Relaxed surfaces of HfB2 (P6/mmm)

Miller indices refer to the conventional cell with roughly a = 3.1 Å, c = 3.5 Å. A slab's termination, or an adsorbate's site, needn't be the most stable one. Unless it was free, the lattice is the bulk crystal's, which may come from another functional.

A (11-20) slab (20 B and 10 Hf atoms), relaxed in r2SCAN:
30
Lattice="3.4793 0 0 0 5.4325 0 0 0 29.1141" pbc="T T F"
Hf 0 0 7.432
B 1.74 1.851 7.554
B 1.74 3.581 7.554
B 1.74 0.895 9.038
Hf 0 2.716 9.024
B 1.74 4.538 9.038
Hf 0 0 10.64
B 1.74 1.808 10.633
B 1.74 3.625 10.633
B 1.74 0.906 12.2
Hf 0 2.716 12.217
B 1.74 4.527 12.2
Hf 0 0 13.776
B 1.74 1.81 13.772
B 1.74 3.623 13.772
B 1.74 0.907 15.342
Hf 0 2.716 15.338
B 1.74 4.526 15.342
Hf 0 0 16.897
B 1.74 1.81 16.915
B 1.74 3.622 16.915
B 1.74 0.909 18.481
Hf 0 2.716 18.474
B 1.74 4.524 18.481
Hf 0 0 20.09
B 1.74 1.822 20.076
B 1.74 3.611 20.076
B 1.74 0.865 21.56
B 1.74 4.568 21.56
Hf 0 2.716 21.683

A (21-31) slab (22 B and 11 Hf atoms), relaxed in r2SCAN:
33
Lattice="4.6843 0 0 -0.5658 6.4263 0 0 0 25.175" pbc="T T F"
Hf 2.628 2.145 7.727
B 1.857 5.951 7.714
B 2.764 4.592 7.863
B 0.304 1.788 8.504
Hf 0.463 4.215 8.606
B 1.314 0.326 8.736
B 2.826 3.827 9.477
Hf 3.117 6.35 9.619
B 3.896 2.401 9.789
B 0.738 5.946 10.439
Hf 1.551 2.008 10.621
B 1.764 4.502 10.769
B 3.888 1.643 11.447
Hf 4.114 4.136 11.606
B 0.245 0.197 11.756
B 1.773 3.75 12.425
Hf 2.018 6.241 12.588
B 2.83 2.307 12.75
B -0.327 5.86 13.419
Hf 0.488 1.921 13.569
B 0.715 4.413 13.728
B 2.838 1.555 14.406
Hf 3.051 4.048 14.554
B 3.865 0.11 14.736
B 0.707 3.655 15.386
Hf 0.92 6.133 15.556
B 1.777 2.23 15.698
B 3.289 5.731 16.439
Hf 4.14 1.842 16.569
B 4.298 4.269 16.671
B 1.839 1.464 17.312
Hf 1.975 3.912 17.448
B 2.746 0.106 17.461

A (11-22) slab (40 B and 20 Hf atoms), relaxed in r2SCAN:
60
Lattice="4.6843 0 0 0 10.865 0 0 0 26.6481" pbc="T T F"
Hf 0.069 0 7.575
B 2.483 0.841 7.647
B 2.483 10.024 7.647
B 1.338 1.841 8.598
B 1.338 9.024 8.598
Hf 3.655 2.704 8.667
Hf 3.655 8.162 8.667
B 1.37 3.585 8.781
B 1.37 7.28 8.781
B 0.271 4.52 9.74
B 0.271 6.345 9.74
B 0.255 0.9 9.831
Hf 2.585 5.433 9.783
B 0.255 9.965 9.831
Hf 2.6 0 9.904
B 3.88 1.825 10.98
Hf 1.54 2.702 11.023
B 3.888 3.631 10.964
B 3.888 7.235 10.964
Hf 1.54 8.163 11.023
B 3.88 9.04 10.98
B 2.826 4.534 12.128
B 2.826 6.331 12.128
Hf 0.474 0 12.17
B 2.831 0.909 12.173
Hf 0.485 5.433 12.153
B 2.831 9.956 12.173
B 1.776 1.826 13.324
Hf 4.119 2.719 13.324
B 1.776 3.634 13.324
B 1.776 7.231 13.324
Hf 4.119 8.146 13.324
B 1.776 9.039 13.324
Hf 3.079 0 14.478
B 0.722 0.909 14.475
B 0.726 4.534 14.52
Hf 3.068 5.433 14.496
B 0.726 6.331 14.52
B 0.722 9.956 14.475
Hf 2.013 2.702 15.625
Hf 2.013 8.163 15.625
B 4.357 1.825 15.668
B 4.349 3.631 15.684
B 4.349 7.235 15.684
B 4.357 9.04 15.668
Hf 0.952 0 16.744
B 3.298 0.9 16.817
B 3.298 9.965 16.817
B 3.281 4.52 16.908
Hf 0.968 5.433 16.865
B 3.281 6.345 16.908
B 2.182 3.585 17.867
B 2.182 7.28 17.867
Hf 4.582 2.704 17.981
Hf 4.582 8.162 17.981
B 2.215 1.841 18.05
B 2.215 9.024 18.05
B 1.07 0.841 19.001
B 1.07 10.024 19.001
Hf 3.484 0 19.073

A (21-32) slab (48 B and 24 Hf atoms), relaxed in r2SCAN:
72
Lattice="7.1732 0 0 0.6324 9.3473 0 0 0 25.61" pbc="T T F"
Hf 7.153 0.04 7.608
B 5.69 8.271 7.922
B 5.327 3.381 8.003
B 6.565 2.334 8.127
B 6.98 7.222 8.209
Hf 4.421 1.211 8.399
Hf 4.809 5.954 8.42
B 2.188 0.099 8.69
B 3.87 3.65 8.839
B 2.622 4.856 8.773
B 4.217 8.304 8.901
Hf 1.673 2.498 9.218
Hf 2.013 7.156 9.238
B 6.991 6.041 9.516
B 6.637 1.316 9.583
B 1.211 4.881 9.798
B 0.847 0.193 9.865
Hf 6.159 3.741 10.134
Hf 6.434 8.406 10.24
B 3.896 2.562 10.419
B 4.23 7.241 10.44
B 5.256 1.419 10.735
B 5.602 6.105 10.733
Hf 3.05 0.268 11.031
Hf 3.402 4.954 11.062
B 1.176 3.821 11.301
B 1.476 8.472 11.33
B 2.521 2.662 11.587
B 2.846 7.325 11.612
Hf 0.315 1.522 11.927
Hf 0.639 6.189 11.914
B 5.273 0.376 12.231
B 5.602 5.049 12.22
B 6.969 3.904 12.488
B 7.286 8.572 12.533
Hf 4.748 2.757 12.787
Hf 5.061 7.425 12.823
B 2.523 1.61 13.077
B 2.841 6.278 13.122
B 3.904 0.459 13.379
B 4.208 5.133 13.39
Hf 1.998 3.993 13.696
Hf 2.322 8.66 13.683
B 6.963 2.858 13.998
B 7.288 7.52 14.023
B 1.161 1.71 14.28
B 1.46 6.362 14.309
Hf 6.407 5.229 14.548
Hf 6.127 0.567 14.579
B 4.208 4.077 14.877
B 4.553 8.763 14.875
B 5.58 2.941 15.17
B 5.914 7.621 15.191
Hf 3.375 1.776 15.37
Hf 3.65 6.441 15.476
B 1.157 0.642 15.745
B 1.426 5.301 15.812
B 3.173 8.867 16.027
B 2.819 4.141 16.094
Hf 0.624 3.027 16.372
Hf 0.963 7.684 16.392
B 5.592 1.878 16.709
B 7.187 5.326 16.837
B 5.939 6.533 16.771
B 6.989 0.736 16.92
Hf 5 4.228 17.19
Hf 5.389 8.972 17.211
B 2.83 2.96 17.401
B 3.244 7.848 17.483
B 4.482 6.801 17.607
B 4.119 1.912 17.688
Hf 2.024 0.795 18.002

A (11-21) slab (40 B and 20 Hf atoms), relaxed in r2SCAN:
60
Lattice="5.4325 0 0 0 7.6328 0 0 0 29.2972" pbc="T T F"
Hf 0 7.572 7.598
B 0.838 2.071 8.329
B 4.595 2.071 8.329
B 1.844 6.114 8.256
B 3.589 6.114 8.256
Hf 0 4.409 8.834
Hf 2.716 0.65 8.924
B 1.804 2.849 9.577
B 3.628 2.849 9.577
B 0.897 6.674 9.656
B 4.536 6.674 9.656
Hf 2.716 5.082 10.287
Hf 0 1.258 10.446
B 0.901 3.515 11.034
B 4.531 3.515 11.034
B 1.813 7.331 11.082
B 3.62 7.331 11.082
Hf 2.716 1.942 11.787
Hf 0 5.74 11.789
B 0.909 0.339 12.522
B 4.524 0.339 12.522
B 1.813 4.166 12.475
B 3.62 4.166 12.475
Hf 0 2.589 13.224
Hf 2.716 6.393 13.223
B 1.812 0.99 13.936
B 3.62 0.99 13.936
B 0.905 4.811 13.925
B 4.528 4.811 13.925
Hf 2.716 3.227 14.633
Hf 0 7.034 14.664
B 0.904 1.638 15.361
B 4.528 1.638 15.361
B 1.812 5.45 15.372
B 3.621 5.45 15.372
Hf 2.716 0.039 16.073
Hf 0 3.868 16.074
B 1.807 2.288 16.775
B 3.625 2.288 16.775
B 0.903 6.095 16.822
B 4.529 6.095 16.822
Hf 0 0.686 17.511
Hf 2.716 4.52 17.508
B 0.904 2.93 18.215
B 4.529 2.93 18.215
B 1.815 6.746 18.264
B 3.618 6.746 18.264
Hf 2.716 1.37 18.852
Hf 0 5.179 19.01
B 1.819 3.587 19.641
B 3.613 3.587 19.641
B 0.912 7.412 19.72
B 4.521 7.412 19.72
Hf 0 1.978 20.374
Hf 2.716 5.851 20.463
B 1.879 0.557 20.968
B 3.554 0.557 20.968
B 0.872 4.146 21.042
B 4.56 4.146 21.042
Hf 2.716 2.689 21.7

A (31-41) slab (56 B and 28 Hf atoms), relaxed in r2SCAN:
84
Lattice="8.8281 0 0 -2.1421 9.1205 0 0 0 25.3081" pbc="T T F"
Hf 6.629 9.039 7.585
B 4.186 8.686 7.839
B 5.125 4.205 7.915
B 4.133 2.969 8.141
B 3.065 7.524 8.159
Hf 1.678 2.535 8.264
Hf 0.603 7.062 8.27
B 8.161 2.073 8.435
B 6.997 6.793 8.384
B 5.872 5.436 8.73
B 6.939 0.872 8.796
Hf 4.417 0.584 8.911
Hf 3.275 5.154 8.959
B 1.918 0.172 9.082
B 0.891 4.729 9.11
B -0.218 3.38 9.53
B -1.316 7.971 9.605
Hf 6.132 3.062 9.674
Hf 5.039 7.599 9.705
B 3.592 2.77 9.825
B 2.5 7.334 9.841
B 2.474 1.41 10.293
B 1.401 5.97 10.317
Hf -1.063 5.61 10.399
Hf 0.015 1.04 10.496
B 5.272 5.291 10.53
B 6.34 0.742 10.557
B 4.149 3.979 11.038
B 3.074 8.543 11.05
Hf 1.666 3.621 11.188
Hf 0.595 8.184 11.188
B 8.029 3.272 11.297
B 6.951 7.83 11.327
B 6.899 1.953 11.784
B 5.831 6.508 11.786
Hf 4.411 1.629 11.895
Hf 3.339 6.193 11.913
B 1.933 1.278 12.046
B 0.858 5.84 12.04
B -0.257 4.491 12.518
B -1.327 9.045 12.545
Hf 6.093 4.172 12.633
Hf 5.007 8.724 12.676
B 3.599 3.851 12.763
B 2.529 8.405 12.79
B 2.481 2.497 13.262
B 1.414 7.055 13.268
Hf 0.004 2.146 13.413
Hf -1.067 6.703 13.395
B 6.343 1.822 13.524
B 5.269 6.387 13.522
B 5.213 0.503 14.011
B 4.149 5.066 13.981
Hf 2.748 0.154 14.121
Hf 1.677 4.711 14.12
B -0.802 4.352 14.258
B -1.877 8.917 14.27
Hf 4.399 2.735 14.812
B 6.902 3.033 14.751
B 5.828 7.605 14.778
Hf 3.335 7.286 14.909
B 1.94 2.365 15.015
B 0.871 6.926 14.991
B 0.822 1.005 15.483
B -0.228 5.562 15.467
Hf 7.11 0.714 15.634
Hf 6.061 5.297 15.603
B 3.588 4.925 15.704
B 4.632 0.395 15.778
B 2.496 3.603 16.226
B 1.38 8.166 16.198
Hf -1.003 7.742 16.349
Hf -0.003 3.192 16.397
B 6.303 2.903 16.512
B 5.228 7.46 16.578
B 5.081 1.702 16.873
B 4.103 6.102 16.924
Hf 2.736 1.24 17.044
Hf 1.669 5.833 17.038
B -0.793 5.372 17.149
B 0.281 0.806 17.167
B 5.975 8.69 17.393
B 6.914 4.21 17.469
Hf 4.471 3.857 17.723

A (10-13) slab (20 B and 10 Hf atoms), relaxed in r2SCAN:
30
Lattice="3.1365 0 0 1.5682 8.8605 0 0 0 24.9551" pbc="T T F"
B 3.136 8.65 7.71
Hf 1.568 3.931 7.766
B 1.568 7.893 7.915
B 1.568 6.224 8.545
Hf 3.136 1.346 8.685
B 3.136 5.403 8.886
B 3.136 3.727 9.623
B 1.568 2.874 9.937
Hf 3.136 7.708 9.863
B 1.568 1.215 10.683
Hf 1.568 5.227 10.872
B 3.136 0.387 11.036
B 1.568 7.585 11.78
Hf 3.136 2.729 11.937
B 3.136 6.748 12.121
B 3.136 5.08 12.834
Hf 1.568 0.238 13.018
B 1.568 4.242 13.175
B 1.568 2.579 13.919
Hf 1.568 6.601 14.083
B 3.136 1.752 14.272
B 3.136 0.092 15.018
Hf 3.136 4.12 15.092
B 3.136 8.101 15.332
B 3.136 6.425 16.069
Hf 1.568 1.621 16.27
B 1.568 5.603 16.41
B 1.568 3.934 17.04
B 3.136 3.178 17.245
Hf 1.568 7.897 17.189

A (22-41) slab (56 B and 28 Hf atoms), relaxed in r2SCAN:
84
Lattice="7.6328 0 0 3.7663 10.1538 0 0 0 25.7091" pbc="T T F"
B 6.605 7.496 7.693
B 6.045 8.944 7.695
Hf 3.296 1.228 7.915
Hf 8.948 6.342 7.917
B 5.422 0.107 8.322
B 4.075 3.515 8.288
B 3.432 5.155 8.293
B 9.804 8.607 8.325
Hf 4.343 7.464 8.547
Hf 6.342 2.417 8.598
B 5.364 9.868 8.939
B 1.029 1.373 9.037
B 7.369 4.735 9.039
B 6.691 6.358 8.95
Hf 1.877 3.619 9.391
Hf 7.654 8.735 9.418
B 4.78 0.864 9.803
B 4.131 2.539 9.793
B 2.819 5.916 9.798
B 9.817 7.609 9.808
Hf 5.066 4.828 10.101
Hf 10.784 9.93 10.118
B 7.941 2.056 10.527
B 7.293 3.748 10.528
B 5.986 7.128 10.523
B 5.349 8.812 10.526
Hf 2.538 0.962 10.941
Hf 8.222 6.043 10.942
B 3.465 3.253 11.323
B 2.812 4.948 11.324
B 9.181 8.337 11.343
B 8.542 10.039 11.344
Hf 5.713 2.179 11.701
Hf 3.771 7.246 11.698
B 7.938 1.088 12.088
B 6.644 4.464 12.08
B 5.991 6.157 12.069
B 4.711 9.546 12.074
Hf 8.869 3.377 12.48
Hf 6.935 8.453 12.476
B 4.115 0.603 12.855
B 3.47 2.293 12.855
B 2.18 5.672 12.854
B 9.168 7.361 12.854
Hf 4.413 4.587 13.229
Hf 10.114 9.665 13.233
B 7.291 1.807 13.64
B 6.638 3.5 13.629
B 5.345 6.876 13.621
B 4.705 8.572 13.635
Hf 1.879 0.718 14.012
Hf 7.569 5.785 14.008
B 2.838 3.016 14.385
B 2.185 4.711 14.386
B 8.507 8.079 14.365
B 7.868 9.781 14.366
Hf 5.061 1.921 14.768
Hf 3.112 7.003 14.768
B 7.296 0.837 15.186
B 5.99 4.217 15.181
B 5.341 5.908 15.182
B 4.067 9.306 15.183
Hf 8.217 3.137 15.608
Hf 6.264 8.188 15.591
B 3.466 0.356 15.901
B 2.831 2.049 15.911
B 9.151 5.425 15.917
B 8.503 7.1 15.906
Hf 3.772 4.345 16.318
Hf 9.395 9.384 16.291
B 5.913 3.23 16.67
B 4.621 6.592 16.672
B 6.591 1.606 16.759
B 4.052 8.251 16.77
Hf 6.941 5.547 17.112
Hf 1.307 0.5 17.162
B 2.217 2.809 17.416
B 9.208 4.45 17.421
B 7.86 7.857 17.387
B 7.245 9.511 17.385
Hf 4.334 1.623 17.792
Hf 9.986 6.736 17.794
B 6.677 0.468 18.016
B 11.003 9.174 18.014

A (22-41) slab (28 B and 14 Hf atoms), relaxed in r2SCAN with the first 15 atoms held:
42
Lattice="5.4325 0 0 2.7163 7.1332 0 0 0 25.3266" pbc="T T F"
Hf 5.433 2.705 10.942
B 1.811 4.402 11.325
B 3.622 4.402 11.325
Hf 5.433 6.099 11.707
B 0.905 0.663 12.09
B 4.527 0.663 12.09
Hf 2.716 2.36 12.472
B 4.527 4.057 12.855
B 6.338 4.057 12.855
Hf 2.716 5.754 13.237
B 1.811 0.318 13.619
B 3.622 0.318 13.619
Hf 5.433 2.015 14.002
B 1.811 3.712 14.384
B 3.622 3.712 14.384
B 1.939 1.699 7.683
B 3.493 1.699 7.683
Hf 5.433 3.492 7.88
B 3.591 5.091 8.322
B 7.274 5.091 8.322
Hf 5.433 6.74 8.562
B 0.881 1.387 8.961
B 4.551 1.387 8.961
Hf 2.716 3.11 9.416
B 4.531 4.751 9.799
B 6.334 4.751 9.799
Hf 2.716 6.456 10.134
B 1.816 1.003 10.533
B 3.617 1.003 10.533
Hf 5.433 5.403 14.751
B 3.623 7.109 15.19
B 7.242 7.109 15.19
Hf 2.716 1.647 15.618
B 4.534 3.362 15.908
B 6.331 3.362 15.908
Hf 2.716 5.074 16.319
B 4.554 6.666 16.666
B 6.311 6.666 16.666
Hf 5.433 1.358 17.112
B 1.829 3.059 17.41
B 3.603 3.059 17.41
Hf 5.433 4.621 17.755
